Relaxed surfaces of Na2LiRhH4 (I4/mmm)

Miller indices refer to the conventional cell with roughly a = 5.2 Å, c = 6.8 Å. A slab's termination, or an adsorbate's site, needn't be the most stable one. Unless it was free, the lattice is the bulk crystal's, which may come from another functional.

A (323) slab (36 H, 9 Li, 18 Na and 9 Rh atoms), relaxed in r2SCAN with the first 31 atoms held:
72
Lattice="8.2923 0 0 0.9445 8.7197 0 0 0 27.1102" pbc="T T F"
H 8.085 5.603 11.351
H 3.939 5.782 11.444
Na 3.53 1.296 11.468
Li 4.802 4.047 11.766
H 5.666 2.311 12.088
Na 6.075 6.798 12.064
H 1.519 2.491 12.181
Rh 6.403 0.829 12.362
H 3.939 7.886 12.543
H 8.085 8.066 12.637
Na 7.676 3.58 12.661
Li 8.949 6.33 12.959
Na 0.984 0.361 13.257
H 1.519 4.595 13.28
H 5.666 4.774 13.374
Rh 2.257 3.112 13.555
H 7.141 1.45 13.736
H 2.995 1.629 13.83
Na 3.53 5.863 13.853
Li 4.802 8.614 14.151
Na 5.131 2.645 14.45
H 5.666 6.878 14.473
H 1.519 7.058 14.567
Rh 6.403 5.396 14.748
H 2.995 3.734 14.929
H 7.141 3.913 15.023
Na 7.676 8.147 15.046
Li 8.004 2.178 15.344
Na 0.984 4.928 15.642
H 0.575 0.442 15.666
H 4.721 0.622 15.76
H 2.044 2.172 7.711
Li 0.728 3.617 8.442
H 6.797 4.408 8.487
Na 1.914 0.19 8.665
H 2.505 4.145 8.665
Rh 3.15 2.657 8.883
H 3.962 1.111 8.993
Na 4.533 5.245 8.984
H 6.601 6.552 9.549
Na 6.069 2.383 9.657
H 2.627 6.738 9.677
Li 5.525 8.145 9.745
Rh 7.353 5.032 9.913
H 4.098 3.291 10.131
H 8.049 3.568 10.191
Na 8.68 7.593 10.372
H 5.775 0.255 10.922
Na 1.925 4.46 10.859
H 2.466 8.717 10.895
Rh 3.244 7.28 11.123
Rh 2.177 7.649 16.04
Na 2.55 1.622 16.192
H 7.042 5.986 16.199
H 2.976 6.191 16.332
Li 3.493 4.242 16.535
Na 5.089 7.352 16.72
H 4.73 2.742 16.91
H 0.482 2.973 17.059
Rh 5.438 1.247 17.194
Li 8.248 6.833 17.312
Na 6.792 3.897 17.412
H 2.78 8.24 17.481
H 7.122 8.471 17.561
Na 8.279 1.022 18.1
H 0.644 5.145 18.14
Rh 1.525 3.631 18.205
H 2.126 2.123 18.386
H 6.023 1.879 18.615
Li 3.89 2.51 18.742
Na 2.505 6.264 18.664
H 2.754 4.143 19.25

A (112) slab (20 H, 5 Li, 10 Na and 5 Rh atoms), relaxed in r2SCAN:
40
Lattice="4.8814 0 0 0 7.2868 0 0 0 26.7533" pbc="T T F"
H 4.186 0 7.461
Na 2.941 1.637 8.371
Na 2.941 5.65 8.371
H 0.494 1.7 8.522
H 0.494 5.587 8.522
Rh 0.505 0 8.585
Li 0.418 3.643 9.073
H 2.275 3.643 9.56
H 1.832 0 9.671
Li 3.581 0 10.644
Rh 3.376 3.643 10.838
H 3.376 1.971 10.863
H 3.376 5.316 10.863
Na 0.979 1.718 10.991
Na 0.979 5.569 10.991
H 4.501 3.643 12.078
H 4.736 0 12.269
Rh 1.115 0 13.377
H 1.115 1.685 13.377
Na 3.556 1.754 13.377
Li 1.115 3.643 13.377
Na 3.556 5.533 13.377
H 1.115 5.602 13.377
H 2.375 0 14.484
H 2.61 3.643 14.676
Na 1.251 1.718 15.763
Na 1.251 5.569 15.763
H 3.735 1.971 15.891
Rh 3.735 3.643 15.915
H 3.735 5.316 15.891
Li 3.53 0 16.11
H 0.398 0 17.083
H 4.836 3.643 17.193
Li 1.811 3.643 17.68
Rh 1.725 0 18.168
H 1.736 1.7 18.231
H 1.736 5.587 18.231
Na 4.17 1.637 18.382
Na 4.17 5.65 18.382
H 2.925 0 19.292
